Relaxed surfaces of SrBiS2F (P4/nmm)

Miller indices refer to the conventional cell with roughly a = 4.1 Å, c = 13.8 Å. A slab's termination, or an adsorbate's site, needn't be the most stable one. Unless it was free, the lattice is the bulk crystal's, which may come from another functional.

A (001) slab (2 Bi, 2 F, 4 S and 2 Sr atoms), relaxed in r2SCAN+rVV10:
10
Lattice="4.0297 0 0 0 4.0297 0 0 0 26.2241" pbc="T T F"
S 1.007 1.007 7.816
Bi 3.022 3.022 8.039
S 3.022 3.022 10.497
Sr 1.007 1.007 11.674
F 3.022 1.007 13.112
F 1.007 3.022 13.112
Sr 3.022 3.022 14.55
S 1.007 1.007 15.727
Bi 1.007 1.007 18.185
S 3.022 3.022 18.408

A (001) slab (4 Bi, 4 F, 8 S and 4 Sr atoms), relaxed in r2SCAN+rVV10 with the first 12 atoms held:
20
Lattice="4.0297 0 0 0 4.0297 0 0 0 40.1295" pbc="T T F"
F 3.022 1.007 13.112
F 1.007 3.022 13.112
Sr 3.022 3.022 14.545
S 1.007 1.007 15.754
Bi 1.007 1.007 18.236
S 3.022 3.022 18.524
S 1.007 1.007 21.605
Bi 3.022 3.022 21.893
S 3.022 3.022 24.376
Sr 1.007 1.007 25.584
F 3.022 1.007 27.017
F 1.007 3.022 27.017
S 1.007 1.007 7.816
Bi 3.022 3.022 8.039
S 3.022 3.022 10.497
Sr 1.007 1.007 11.674
Sr 3.022 3.022 28.456
S 1.007 1.007 29.632
Bi 1.007 1.007 32.09
S 3.022 3.022 32.313
